Relaxed structures from a DFT study of an O vacancy holding one H in amorphous Ga-Zn oxide (Ga:Zn = 1:2)

They can include metastable forms and reference structures, such as a clean host or a free molecule. Learned potentials proposed many of the starting structures, and made any amorphous part.

A periodic cell (Ga24HO83Zn48, charge +1), relaxed in r2SCAN:
156
Lattice="12.448 0 0 0 12.448 0 0 0 12.448" pbc="T T T"
Zn 12.377 10.458 0.129
O 6.423 12.419 0.131
Zn 8.811 2.767 0.238
Zn 6.078 10.423 0.173
H 7.476 7.716 0.342
Zn 9.361 9.095 0.339
O 11.363 12.1 0.309
Ga 8.285 12.235 0.255
Ga 11.641 4.385 0.361
Zn 6.27 4.48 0.411
O 10.727 5.968 0.419
Ga 8.915 5.824 0.535
O 10.693 2.895 0.727
Zn 5.171 7.08 0.71
O 3.189 7.31 0.685
O 3.036 12.393 0.698
Zn 11.858 7.492 0.78
Ga 2.372 1.631 0.888
O 6.936 2.683 0.923
Zn 11.887 1.426 1.054
O 3.944 2.584 1.097
Zn 2.542 5.503 1.088
Zn 5.5 1.305 1.25
O 5.866 8.886 1.343
O 0.684 4.759 1.394
Zn 2.317 10.731 1.441
O 8.922 11.907 1.908
O 9.004 8.463 2.075
O 0.482 10.741 2.125
Zn 10.83 11.544 2.246
O 1.155 1.991 2.256
O 8.55 5.34 2.263
Zn 6.613 5.59 2.652
O 11.958 7.999 2.66
Ga 4.817 9.41 2.811
Zn 7.258 2.606 2.866
O 2.777 4.658 2.934
O 3.531 10.652 2.866
Zn 4.209 3.292 3.049
Ga 0.999 3.86 3.028
O 6.281 0.852 3.061
O 11.427 0.752 3.232
O 9.104 2.532 3.181
Zn 7.452 8.703 3.201
Zn 7.561 11.866 3.261
Zn 9.667 4.36 3.529
Ga 0.197 9.585 3.491
O 5.995 3.912 3.644
Ga 10.042 8.521 3.564
O 6.347 10.294 3.582
O 4.312 7.86 3.655
Ga 0.688 1.091 3.849
O 10.875 10.228 3.758
O 11.726 4.453 3.876
Zn 12.045 6.384 3.902
Zn 3.425 12.169 4.018
Zn 3.142 6.207 4.138
O 6.988 6.933 4.091
Ga 9.955 1.342 4.215
O 3.833 1.76 4.258
O 1.376 6.726 4.535
O 1.112 2.744 4.646
O 10.369 7.076 4.677
O 1.576 12.226 4.653
O 8.621 9.144 4.807
O 8.91 12.35 4.805
Zn 5.604 1.133 4.875
Ga 5.473 7.409 5.042
O 0.734 9.486 5.24
O 8.556 4.503 5.311
Zn 8.524 6.468 5.279
Zn 9.725 10.664 5.341
Zn 6.719 3.81 5.505
O 4.53 5.94 5.533
Zn 6.198 10.496 5.496
O 4.7 11.844 5.527
Zn 12.068 3.499 5.638
O 10.62 2.154 5.728
Zn 2.777 2.489 5.744
Ga 1.14 7.82 5.969
O 6.921 1.773 6.114
O 5.642 8.775 6.214
Zn 0.973 11.249 6.218
Zn 8.278 0.458 6.612
Zn 10.582 7.956 6.559
Zn 9.512 3.486 6.701
O 2.752 4.161 6.711
O 12.22 7.106 6.927
O 7.361 11.072 7.002
Ga 3.708 12.219 7.049
Ga 4.314 5.023 7.115
O 8.741 7.294 7.061
O 2.585 7.903 7.095
Zn 3.982 9.247 7.119
O 10.162 9.836 7.067
O 2.671 1.246 7.247
O 5.754 3.926 7.196
Zn 8.111 9.141 7.304
O 2.592 10.744 7.295
O 11.972 12.106 7.343
O 12.371 3.003 7.494
Ga 11.398 1.423 7.819
O 9.471 1.387 7.91
Zn 6.026 2.149 7.884
O 10.118 4.776 7.938
Zn 1.603 3.729 8.126
O 5.098 0.375 8.184
Zn 11.772 5.793 8.297
Ga 11.204 10.707 8.332
Ga 6.159 11.313 8.437
Ga 9.127 6.21 8.553
O 4.984 9.958 8.63
O 4.045 6.003 8.682
Ga 2.507 7.01 8.665
O 1.202 5.71 9.031
Zn 2.898 1.158 9.192
O 0.003 9.645 9.168
Zn 1.818 10.284 9.173
O 7.864 9.052 9.315
O 7.567 5.871 9.395
O 10.595 6.981 9.404
Zn 8.611 1.203 9.592
O 6.997 2.304 9.62
O 11.705 1.401 9.741
O 10.102 11.264 9.744
O 2.112 2.859 9.788
O 7.284 11.961 9.757
O 2.694 8.355 9.981
O 2.304 11.928 9.991
Ga 8.457 10.538 10.138
Zn 7.188 4.168 10.173
Zn 7.204 7.503 10.321
Zn 11.6 8.281 10.314
Zn 4.632 9.041 10.257
Zn 4.552 5.809 10.546
Ga 0.486 2.46 10.581
Zn 6.111 0.949 10.779
O 4.199 1.241 10.876
Ga 1.19 5.441 10.88
Zn 10.85 0.193 10.986
O 5.417 4.203 11.113
O 12.316 4.183 11.06
O 5.41 7.473 11.114
Zn 3.774 3.16 11.306
Ga 3.454 11.958 11.396
O 9.033 1.029 11.544
O 4.577 10.527 11.476
O 2.833 4.984 11.581
O 0.674 7.101 11.606
Ga 2.213 8.18 11.838
O 8.228 4.497 11.906
O 8.193 10.448 11.986
O 11.148 9 12.111
O 0.961 1.727 12.166
O 8.183 7.431 12.183
O 1.737 9.885 12.226

A periodic cell (Ga24HO83Zn48, charge +1), relaxed in HSE06:
156
Lattice="12.448 0 0 0 12.448 0 0 0 12.448" pbc="T T T"
O 6.421 12.423 0.118
Zn 8.823 2.76 0.223
Zn 6.065 10.431 0.159
Zn 12.385 10.444 0.159
Ga 8.273 12.233 0.25
Zn 9.346 9.089 0.336
O 11.384 12.099 0.325
Ga 11.643 4.381 0.358
Zn 6.272 4.456 0.395
O 10.721 5.953 0.426
H 7.479 7.694 0.351
Ga 8.912 5.811 0.532
O 10.705 2.888 0.714
Zn 5.157 7.111 0.699
O 3.178 7.295 0.678
O 3.025 12.39 0.686
Zn 11.845 7.48 0.78
Ga 2.381 1.626 0.895
O 6.95 2.67 0.915
Zn 11.906 1.429 1.046
O 3.946 2.572 1.107
Zn 2.54 5.487 1.078
Zn 5.512 1.303 1.25
O 5.853 8.907 1.336
O 0.684 4.743 1.387
Zn 2.33 10.728 1.446
O 8.915 11.911 1.897
O 9.004 8.466 2.076
O 0.503 10.729 2.138
O 1.154 1.979 2.255
O 8.549 5.338 2.256
Zn 10.822 11.561 2.252
Zn 6.621 5.587 2.67
O 11.954 7.997 2.664
Ga 4.833 9.418 2.816
Zn 7.262 2.608 2.854
O 2.765 4.653 2.935
O 3.564 10.669 2.857
Ga 0.995 3.851 3.023
O 6.285 0.856 3.062
Zn 4.205 3.291 3.056
O 9.106 2.538 3.182
Zn 7.468 8.7 3.219
O 11.425 0.75 3.257
Zn 7.564 11.872 3.256
Zn 9.664 4.364 3.532
Ga 10.061 8.509 3.544
Ga 0.193 9.581 3.494
O 5.996 3.904 3.644
O 4.309 7.862 3.631
O 6.365 10.288 3.591
O 10.875 10.222 3.741
Ga 0.691 1.081 3.842
O 11.742 4.45 3.871
Zn 12.052 6.379 3.917
Zn 3.432 12.163 4.035
Zn 3.126 6.216 4.123
O 6.971 6.944 4.101
Ga 9.95 1.352 4.217
O 3.84 1.762 4.269
O 1.374 6.755 4.542
O 1.113 2.728 4.633
O 10.371 7.07 4.666
O 1.582 12.232 4.655
O 8.65 9.117 4.806
O 8.917 12.352 4.803
Zn 5.609 1.135 4.875
Ga 5.446 7.408 5.029
O 0.726 9.495 5.241
O 8.544 4.54 5.303
Zn 8.516 6.507 5.282
Zn 9.725 10.656 5.319
Zn 6.721 3.817 5.505
O 4.503 5.949 5.53
Zn 6.194 10.484 5.506
O 4.711 11.847 5.537
Zn 12.075 3.457 5.63
O 10.577 2.186 5.725
Zn 2.769 2.476 5.75
Ga 1.134 7.837 5.977
O 6.93 1.778 6.115
O 5.6 8.774 6.188
Zn 0.984 11.26 6.22
Zn 10.574 7.969 6.532
Zn 8.291 0.464 6.607
Zn 9.527 3.549 6.675
O 2.742 4.15 6.715
O 12.21 7.124 6.92
O 7.368 11.063 7.002
Ga 4.298 5.02 7.103
O 8.749 7.305 7.074
O 2.563 7.916 7.115
Zn 3.97 9.247 7.122
O 10.167 9.852 7.063
Ga 3.726 12.217 7.06
O 5.734 3.925 7.181
O 2.688 1.235 7.253
Zn 8.153 9.158 7.343
O 2.598 10.754 7.303
O 11.985 12.106 7.363
O 12.367 2.971 7.492
O 9.494 1.325 7.929
Ga 11.4 1.41 7.858
Zn 6.035 2.154 7.877
O 10.127 4.793 7.948
Zn 1.584 3.732 8.125
O 5.115 0.366 8.185
Zn 11.767 5.839 8.308
Ga 11.201 10.713 8.334
Ga 6.169 11.305 8.431
Ga 9.133 6.22 8.559
O 5 9.95 8.617
O 4.03 5.995 8.669
Ga 2.503 7.007 8.67
O 1.196 5.715 9.034
Zn 2.865 1.154 9.195
O 12.444 9.649 9.167
Zn 1.804 10.295 9.169
O 7.871 9.059 9.333
O 7.577 5.874 9.393
O 10.585 6.998 9.421
Zn 8.609 1.196 9.595
O 7.006 2.303 9.611
O 11.71 1.398 9.768
O 2.098 2.859 9.783
O 10.111 11.244 9.76
O 7.285 11.954 9.753
O 2.692 8.339 9.991
O 2.291 11.929 10.001
Ga 8.459 10.546 10.148
Zn 7.191 4.171 10.171
Zn 4.617 9.048 10.248
Zn 7.207 7.5 10.325
Zn 11.596 8.297 10.327
Zn 4.553 5.813 10.532
Ga 0.485 2.467 10.592
Zn 6.1 0.943 10.757
O 4.191 1.242 10.869
Ga 1.186 5.441 10.879
Zn 10.851 0.176 11.001
O 5.413 4.204 11.095
O 12.316 4.186 11.06
O 5.406 7.478 11.098
Zn 3.769 3.165 11.278
O 4.578 10.546 11.45
Ga 3.449 11.965 11.39
O 9.037 1.014 11.544
O 2.827 4.982 11.567
O 0.672 7.093 11.611
Ga 2.206 8.17 11.841
O 8.236 4.487 11.899
O 8.19 10.451 11.986
O 11.145 8.999 12.129
O 0.982 1.749 12.17
O 8.181 7.418 12.191
O 1.741 9.868 12.24

A periodic cell (Ga24HO83Zn48, charge +1), relaxed in r2SCAN:
156
Lattice="12.448 0 0 0 12.448 0 0 0 12.448" pbc="T T T"
Zn 6.18 10.433 0.017
Zn 12.354 10.422 0.126
O 6.469 12.44 0.128
Zn 8.856 2.77 0.241
Ga 11.658 4.379 0.329
Zn 9.296 8.929 0.278
O 11.425 12.112 0.281
Ga 8.338 12.256 0.268
Zn 6.332 4.446 0.369
O 10.754 5.946 0.448
Ga 8.91 5.886 0.459
Zn 5.326 7.081 0.602
O 10.737 2.88 0.73
O 3.015 12.387 0.68
O 3.266 7.287 0.781
Zn 11.882 7.478 0.776
Ga 2.403 1.64 0.886
O 6.977 2.672 0.934
Zn 11.943 1.416 1.002
O 3.98 2.569 1.13
Zn 2.557 5.497 1.16
Zn 5.542 1.298 1.258
O 5.782 8.975 1.28
O 0.726 4.696 1.355
Zn 2.207 10.811 1.498
O 8.996 12.009 1.924
O 1.146 1.933 2.249
O 8.55 5.382 2.216
O 9.01 8.664 2.16
O 0.38 10.756 2.183
Zn 10.864 11.546 2.274
Zn 6.621 5.555 2.584
O 12.227 7.918 2.599
Zn 7.209 8.478 2.602
Ga 4.872 9.733 2.744
H 3.761 7.6 2.771
Zn 7.27 2.599 2.876
O 3.484 10.804 2.881
Zn 4.233 3.27 3.048
Ga 0.944 3.817 2.991
O 2.728 4.567 3.029
O 6.318 0.842 3.075
O 9.112 2.575 3.206
O 11.416 0.745 3.293
Zn 7.637 11.874 3.263
Zn 9.653 4.413 3.474
O 4.221 8.089 3.479
Ga 0.106 9.501 3.491
O 6.479 10.272 3.474
O 6.007 3.926 3.633
Ga 9.656 8.739 3.826
Ga 0.671 1.075 3.865
O 11.698 4.498 3.859
Zn 11.965 6.452 3.861
O 10.822 10.211 3.857
O 6.914 7.012 3.984
Zn 3.439 12.245 4.106
Ga 9.958 1.384 4.238
O 3.885 1.782 4.302
O 1.081 2.75 4.641
O 1.315 6.608 4.639
O 10.275 7.221 4.67
O 1.591 12.277 4.728
Zn 2.764 5.444 4.819
O 8.944 12.385 4.844
Zn 5.658 1.051 4.902
Ga 5.329 7.384 4.871
O 8.476 9.382 5.145
O 0.73 9.458 5.232
O 8.527 4.556 5.292
Zn 8.439 6.499 5.287
Zn 6.589 10.261 5.432
Zn 6.72 3.78 5.489
O 4.524 5.916 5.518
Zn 9.864 10.814 5.522
O 4.76 11.812 5.542
Zn 12.042 3.556 5.619
Zn 2.742 2.438 5.734
O 10.611 2.206 5.757
O 5.424 8.809 5.939
Ga 1.116 7.806 5.993
O 6.946 1.795 6.125
Zn 0.97 11.216 6.217
O 2.772 4.261 6.571
Zn 10.597 7.924 6.607
Zn 8.284 0.474 6.653
Zn 9.489 3.544 6.685
O 12.217 7.072 6.971
Zn 3.944 9.313 7.019
O 7.41 11.104 7.049
Ga 3.752 12.227 7.033
O 8.748 7.282 7.072
O 2.569 7.916 7.114
O 10.279 9.828 7.146
O 5.766 3.908 7.202
Ga 4.391 5.051 7.161
O 2.745 1.287 7.263
O 2.589 10.781 7.31
O 11.969 12.125 7.327
Zn 8.28 9.187 7.393
O 12.411 3.05 7.465
Ga 11.41 1.466 7.799
O 9.494 1.389 7.93
Zn 6.046 2.125 7.897
O 10.102 4.762 7.977
Zn 1.639 3.794 8.072
O 5.106 0.366 8.224
Zn 11.772 5.761 8.348
Ga 11.281 10.745 8.403
Ga 6.173 11.297 8.433
O 5.035 9.899 8.541
Ga 9.115 6.211 8.578
O 4.033 5.997 8.692
Ga 2.512 7.048 8.695
O 1.236 5.708 9.035
Zn 2.953 1.166 9.204
O 0.053 9.661 9.239
Zn 1.872 10.281 9.204
O 7.542 5.885 9.395
O 10.601 6.98 9.409
O 7.926 9.051 9.356
Zn 8.631 1.192 9.603
O 7.019 2.296 9.616
O 11.761 1.426 9.711
O 2.163 2.904 9.721
O 10.135 11.301 9.767
O 7.29 11.95 9.773
O 2.726 8.358 10.033
O 2.325 11.943 9.999
Zn 7.235 4.162 10.154
Zn 4.677 9.031 10.191
Ga 8.497 10.555 10.16
Zn 11.602 8.273 10.334
Ga 0.544 2.492 10.535
Zn 4.603 5.807 10.541
Zn 7.341 7.485 10.483
Zn 6.132 0.948 10.782
O 4.217 1.258 10.899
Ga 1.243 5.437 10.896
Zn 10.898 0.24 10.979
O 12.341 4.199 11.025
O 5.448 4.189 11.09
O 5.424 7.477 11.081
Zn 3.793 3.175 11.296
O 4.631 10.55 11.393
Ga 3.48 11.96 11.398
O 9.074 1.043 11.542
O 2.876 4.983 11.616
O 0.737 7.088 11.626
O 8.264 4.468 11.884
Ga 2.267 8.163 11.918
O 8.228 10.471 12.009
O 1.028 1.794 12.133
O 11.14 8.976 12.119
O 8.213 7.422 12.209
O 1.746 9.853 12.312

A periodic cell (Ga24HO83Zn48, charge +1), relaxed in HSE06:
156
Lattice="12.448 0 0 0 12.448 0 0 0 12.448" pbc="T T T"
Zn 6.164 10.439 0.014
O 6.465 12.441 0.115
Zn 8.868 2.764 0.225
Zn 12.36 10.412 0.157
Zn 6.338 4.425 0.348
Ga 11.661 4.381 0.329
Zn 9.286 8.922 0.268
O 11.446 12.114 0.3
Ga 8.325 12.252 0.267
Ga 8.908 5.877 0.453
O 10.749 5.936 0.462
Zn 5.314 7.105 0.599
O 10.749 2.878 0.717
O 3.004 12.385 0.664
O 3.257 7.284 0.796
Zn 11.875 7.468 0.784
Ga 2.41 1.634 0.897
O 6.99 2.661 0.923
Zn 11.963 1.425 0.98
O 3.98 2.557 1.139
Zn 2.555 5.489 1.161
Zn 5.553 1.297 1.257
O 5.779 8.995 1.291
O 0.726 4.683 1.355
Zn 2.22 10.809 1.499
O 8.991 12.007 1.915
O 9.011 8.644 2.146
O 1.138 1.918 2.249
O 8.545 5.379 2.203
O 0.398 10.756 2.197
Zn 10.866 11.569 2.285
Zn 6.625 5.552 2.597
O 12.221 7.921 2.609
Zn 7.214 8.506 2.617
H 3.754 7.627 2.719
Ga 4.879 9.74 2.761
Zn 7.271 2.606 2.861
O 3.514 10.832 2.864
Ga 0.935 3.806 2.988
O 2.712 4.555 3.038
O 6.32 0.853 3.076
Zn 4.228 3.266 3.055
O 9.11 2.582 3.208
O 11.408 0.738 3.343
Zn 7.636 11.89 3.256
Zn 9.651 4.42 3.463
O 4.195 8.095 3.45
Ga 0.116 9.502 3.493
O 6.485 10.283 3.479
O 6.004 3.92 3.63
Ga 9.694 8.72 3.787
O 10.83 10.203 3.843
Ga 0.672 1.062 3.861
O 11.71 4.49 3.855
Zn 11.978 6.446 3.873
O 6.882 7.03 3.976
Zn 3.442 12.241 4.125
Ga 9.941 1.398 4.249
O 3.888 1.786 4.312
O 1.08 2.731 4.631
O 1.309 6.62 4.669
O 10.28 7.214 4.66
O 1.597 12.284 4.734
Zn 2.742 5.437 4.819
Ga 5.288 7.38 4.843
O 8.941 12.386 4.842
Zn 5.66 1.051 4.904
O 8.497 9.338 5.103
O 0.736 9.467 5.23
O 8.493 4.619 5.266
Zn 8.411 6.565 5.279
Zn 6.63 10.2 5.43
Zn 6.713 3.786 5.486
O 4.499 5.922 5.516
Zn 9.841 10.792 5.49
Zn 12.046 3.496 5.614
O 4.758 11.828 5.552
Zn 2.738 2.425 5.739
O 10.536 2.256 5.764
O 5.39 8.81 5.896
Ga 1.117 7.827 6.007
O 6.956 1.797 6.126
Zn 0.988 11.225 6.224
Zn 9.508 3.671 6.621
O 2.756 4.255 6.571
Zn 10.587 7.944 6.576
Zn 8.298 0.478 6.65
O 12.209 7.121 6.982
Zn 3.948 9.314 7.021
O 7.424 11.073 7.04
Ga 3.771 12.232 7.048
O 8.753 7.3 7.08
O 2.559 7.932 7.135
O 10.271 9.848 7.137
O 5.74 3.902 7.186
Ga 4.373 5.046 7.151
O 2.773 1.29 7.276
O 2.604 10.792 7.322
Zn 8.305 9.195 7.444
O 12.003 12.119 7.36
O 12.41 2.995 7.463
Ga 11.415 1.439 7.851
Zn 6.054 2.126 7.889
O 9.535 1.253 7.964
O 10.122 4.797 7.973
Zn 1.618 3.788 8.069
O 5.133 0.349 8.226
Zn 11.774 5.827 8.366
Ga 11.274 10.745 8.401
Ga 6.189 11.278 8.418
O 5.063 9.875 8.529
Ga 9.123 6.231 8.583
O 4.021 5.989 8.68
Ga 2.512 7.048 8.702
O 1.232 5.716 9.042
Zn 2.916 1.167 9.213
O 0.048 9.659 9.227
Zn 1.854 10.297 9.195
O 7.553 5.881 9.384
O 10.588 7.001 9.434
O 7.932 9.05 9.383
Zn 8.628 1.174 9.61
O 7.032 2.29 9.604
O 2.146 2.909 9.721
O 11.765 1.423 9.751
O 10.155 11.252 9.802
O 7.294 11.932 9.764
O 2.727 8.337 10.05
O 2.312 11.945 10.009
Zn 7.241 4.16 10.15
Zn 4.664 9.035 10.185
Ga 8.498 10.555 10.177
Zn 11.592 8.302 10.345
Zn 4.606 5.808 10.526
Zn 7.332 7.471 10.482
Ga 0.54 2.503 10.551
Zn 6.122 0.934 10.752
O 4.212 1.258 10.889
Ga 1.246 5.439 10.899
Zn 10.895 0.213 10.994
O 12.343 4.207 11.03
O 5.447 4.189 11.069
O 5.418 7.478 11.076
Zn 3.792 3.18 11.279
O 4.632 10.565 11.37
Ga 3.479 11.967 11.391
O 9.078 1.023 11.545
O 2.875 4.986 11.611
O 0.744 7.076 11.645
O 8.275 4.459 11.874
Ga 2.264 8.152 11.929
O 8.218 10.471 12.016
O 1.053 1.82 12.139
O 11.143 8.975 12.138
O 8.224 7.408 12.193
O 1.747 9.836 12.329

A periodic cell (Ga24HO83Zn48, charge +1), relaxed in r2SCAN:
156
Lattice="12.448 0 0 0 12.448 0 0 0 12.448" pbc="T T T"
Zn 6.393 3.689 0.039
O 6.439 12.307 0.121
Zn 8.982 2.73 0.206
Zn 12.168 10.476 0.163
Ga 11.722 4.453 0.312
Ga 8.834 5.812 0.347
Zn 4.833 7.812 0.301
Zn 9.21 8.891 0.304
Ga 8.334 12.283 0.329
O 11.4 12.252 0.332
O 10.69 5.943 0.369
O 3.009 7.418 0.609
Zn 11.785 7.503 0.756
O 2.948 12.391 0.774
Ga 2.461 1.683 0.936
O 7.154 2.354 1.035
O 10.768 3.037 1.004
Zn 12.006 1.489 1.093
Zn 2.513 5.592 1.051
O 4.11 2.488 1.196
Zn 5.499 1.052 1.36
O 0.732 4.805 1.377
O 5.737 9.023 1.382
Zn 2.158 10.743 1.496
O 8.96 12.117 2.023
O 8.66 5.168 2.087
O 8.969 8.658 2.2
O 0.315 10.779 2.173
O 1.217 2.049 2.29
Zn 10.836 11.623 2.32
O 12.185 7.936 2.561
Zn 7.163 8.428 2.616
Zn 10.123 4.093 2.791
O 2.871 4.676 2.871
Ga 4.741 9.494 2.939
O 3.38 10.631 2.935
Zn 7.294 2.357 2.988
Ga 1.082 3.943 3.035
O 6.283 0.672 3.147
Zn 4.246 3.246 3.086
O 11.457 0.846 3.308
Zn 7.614 11.694 3.313
O 9.092 2.612 3.412
Zn 7.351 5.151 3.442
Ga 0.059 9.513 3.471
O 4.364 7.81 3.607
O 6.387 10.163 3.574
O 6.045 3.735 3.711
O 11.784 4.511 3.795
Zn 11.961 6.484 3.841
O 10.79 10.246 3.848
Ga 0.727 1.169 3.896
Ga 9.62 8.765 3.865
Zn 3.177 6.205 4.14
O 7.126 7.012 4.066
Zn 3.393 12.141 4.097
Ga 10.001 1.379 4.327
O 3.854 1.72 4.296
O 1.37 6.58 4.531
O 1.144 2.832 4.67
O 10.338 7.289 4.71
O 1.549 12.269 4.702
Zn 5.593 0.965 4.949
O 8.957 12.415 4.909
Ga 5.544 7.371 4.989
O 0.691 9.43 5.209
O 8.492 9.46 5.189
O 8.222 4.644 5.356
Zn 8.613 6.527 5.443
O 4.661 5.845 5.471
Zn 6.571 10.245 5.503
Zn 9.912 10.862 5.539
Zn 12.103 3.61 5.644
O 4.702 11.719 5.562
Zn 6.534 3.71 5.679
O 10.644 2.277 5.815
Zn 2.814 2.488 5.76
Ga 1.15 7.754 5.903
O 6.825 1.749 6.2
O 5.596 8.714 6.178
Zn 0.927 11.212 6.196
Zn 9.41 3.641 6.527
Zn 8.256 0.506 6.695
O 2.773 4.19 6.66
Zn 10.724 8.001 6.678
O 12.273 6.984 6.897
O 2.6 7.888 7.017
Zn 3.975 9.275 7.032
Ga 3.696 12.172 7.038
Ga 4.308 5.065 7.115
O 8.867 7.367 7.14
O 10.357 9.881 7.131
O 7.397 11.144 7.08
O 2.696 1.234 7.236
O 2.537 10.727 7.296
O 11.959 12.214 7.308
O 5.686 3.913 7.411
Zn 8.348 9.257 7.386
O 12.357 3.174 7.539
Ga 11.353 1.554 7.799
O 9.999 4.789 7.89
O 9.45 1.425 7.953
Zn 5.927 2.091 7.98
Zn 1.651 3.788 8.102
Zn 11.751 5.644 8.243
O 5.03 0.344 8.261
Ga 11.273 10.853 8.41
Ga 6.168 11.317 8.449
Ga 9.132 6.267 8.628
Ga 2.466 7.061 8.62
O 4.967 9.982 8.576
O 3.996 6.04 8.651
O 1.217 5.702 8.993
Zn 2.915 1.092 9.169
O 12.427 9.703 9.245
Zn 1.816 10.28 9.165
O 8.174 9.04 9.334
O 10.69 6.876 9.414
O 7.554 5.977 9.46
Zn 8.597 1.188 9.626
O 11.736 1.462 9.729
O 6.958 2.283 9.682
O 2.167 2.849 9.734
O 10.088 11.446 9.7
O 7.261 11.943 9.815
O 2.624 8.424 9.922
Zn 7.158 4.207 9.954
O 2.187 11.958 10.007
Zn 4.647 9.105 10.204
Ga 8.522 10.568 10.218
Zn 11.539 8.285 10.305
Zn 4.462 5.752 10.502
Zn 7.249 7.641 10.5
Ga 0.546 2.47 10.555
Zn 6.055 0.857 10.793
Ga 1.177 5.486 10.833
O 4.147 1.176 10.942
Zn 10.873 0.25 10.994
O 5.346 4.138 11.04
O 12.327 4.184 11.022
O 5.28 7.393 10.968
Zn 3.661 3.126 11.134
H 6.563 9.429 11.07
O 0.605 7.116 11.53
Ga 3.271 11.912 11.462
O 9.072 1.08 11.572
O 2.805 4.981 11.562
O 4.232 10.382 11.635
Ga 2.038 8.31 11.747
O 8.216 4.336 11.813
O 8.607 10.606 12.048
O 11.062 8.971 12.101
O 1.059 1.889 12.196
O 1.544 9.967 12.25
O 8.098 7.373 12.257
Zn 6.08 10.377 12.305

A periodic cell (Ga24HO83Zn48, charge +1), relaxed in HSE06:
156
Lattice="12.448 0 0 0 12.448 0 0 0 12.448" pbc="T T T"
Zn 6.407 3.717 0.042
O 6.432 12.316 0.107
Zn 8.979 2.722 0.199
Zn 12.182 10.464 0.189
Ga 11.726 4.453 0.307
Ga 8.844 5.809 0.346
Zn 4.85 7.805 0.304
Zn 9.206 8.882 0.296
O 11.413 12.245 0.349
Ga 8.318 12.279 0.326
O 10.694 5.934 0.389
O 3.029 7.398 0.6
Zn 11.792 7.497 0.764
O 2.933 12.397 0.76
Ga 2.458 1.682 0.944
O 7.146 2.355 1.017
O 10.77 3.037 0.987
Zn 2.514 5.577 1.041
Zn 12.011 1.494 1.082
O 4.098 2.486 1.202
Zn 5.502 1.062 1.351
O 0.736 4.789 1.366
O 5.733 9.028 1.39
Zn 2.169 10.745 1.494
O 8.95 12.113 2.012
O 8.648 5.159 2.074
O 8.968 8.627 2.187
O 0.332 10.78 2.185
O 1.207 2.037 2.289
Zn 10.834 11.638 2.323
O 12.177 7.942 2.575
Zn 7.166 8.461 2.639
Zn 10.123 4.09 2.774
O 2.853 4.673 2.874
Ga 4.742 9.5 2.943
O 3.401 10.651 2.925
Zn 7.284 2.374 2.967
Ga 1.072 3.932 3.026
O 6.277 0.689 3.142
Zn 4.238 3.245 3.094
O 11.445 0.847 3.332
Zn 7.606 11.719 3.307
O 9.082 2.618 3.394
Zn 7.353 5.168 3.442
Ga 0.07 9.518 3.474
O 4.338 7.825 3.605
O 6.387 10.174 3.575
O 6.043 3.749 3.697
O 11.791 4.506 3.779
Ga 9.655 8.752 3.826
O 10.796 10.242 3.833
Ga 0.719 1.16 3.889
Zn 11.97 6.479 3.854
Zn 3.149 6.206 4.135
O 7.088 7.023 4.058
Zn 3.391 12.137 4.119
Ga 9.98 1.394 4.324
O 3.856 1.73 4.31
O 1.359 6.609 4.558
O 1.14 2.817 4.656
O 10.336 7.283 4.702
O 1.548 12.281 4.709
Zn 5.592 0.964 4.949
O 8.955 12.417 4.9
Ga 5.506 7.363 4.977
O 8.511 9.42 5.151
O 0.696 9.451 5.209
O 8.193 4.703 5.349
Zn 8.565 6.601 5.436
O 4.625 5.848 5.469
Zn 6.612 10.189 5.5
Zn 9.889 10.845 5.509
Zn 12.105 3.547 5.643
O 4.701 11.728 5.57
Zn 6.536 3.711 5.664
O 10.58 2.315 5.803
Zn 2.796 2.471 5.771
Ga 1.155 7.789 5.918
O 6.84 1.75 6.19
O 5.589 8.699 6.165
Zn 0.948 11.23 6.212
Zn 9.432 3.741 6.468
Zn 10.708 8.026 6.634
Zn 8.269 0.51 6.688
O 2.752 4.176 6.668
O 12.274 7.057 6.921
O 2.602 7.899 7.032
Zn 3.987 9.275 7.04
Ga 4.285 5.052 7.104
O 8.871 7.384 7.148
O 10.343 9.903 7.125
O 7.417 11.119 7.071
Ga 3.722 12.167 7.057
O 2.719 1.22 7.248
O 2.554 10.734 7.311
O 11.984 12.202 7.345
O 5.659 3.9 7.378
Zn 8.37 9.267 7.432
O 12.369 3.091 7.529
Ga 11.361 1.52 7.851
O 10.044 4.827 7.864
O 9.484 1.33 7.979
Zn 5.94 2.09 7.965
Zn 1.623 3.787 8.106
O 5.062 0.332 8.259
Zn 11.759 5.736 8.264
Ga 11.269 10.842 8.416
Ga 6.189 11.305 8.435
O 3.986 6.024 8.642
Ga 9.145 6.272 8.62
Ga 2.475 7.064 8.625
O 4.99 9.976 8.571
O 1.217 5.713 8.996
Zn 2.867 1.086 9.175
O 12.428 9.691 9.233
Zn 1.815 10.273 9.172
O 7.569 5.956 9.434
O 8.174 9.033 9.363
O 10.669 6.888 9.454
Zn 8.593 1.173 9.633
O 6.967 2.277 9.669
O 2.151 2.849 9.737
O 10.108 11.392 9.741
O 11.736 1.456 9.769
O 7.272 11.932 9.805
O 2.636 8.412 9.932
Zn 7.166 4.199 9.959
O 2.174 11.951 10.02
Zn 4.68 9.121 10.214
Ga 8.516 10.561 10.238
Zn 11.541 8.301 10.322
Zn 4.469 5.754 10.491
Zn 7.257 7.608 10.492
Ga 0.541 2.479 10.57
Zn 6.045 0.848 10.765
Ga 1.182 5.487 10.832
O 4.141 1.174 10.931
Zn 10.868 0.227 11.012
O 5.352 4.139 11.038
O 12.329 4.193 11.021
O 5.293 7.388 10.97
H 6.534 9.457 11.049
Zn 3.666 3.128 11.114
O 2.808 4.98 11.548
O 0.62 7.108 11.543
Ga 3.272 11.921 11.458
O 9.072 1.065 11.578
O 4.216 10.389 11.636
O 8.224 4.336 11.811
Ga 2.055 8.297 11.752
O 11.065 8.969 12.122
O 8.578 10.596 12.062
O 1.067 1.913 12.204
O 8.108 7.357 12.243
O 1.546 9.938 12.268
Zn 6.06 10.386 12.319
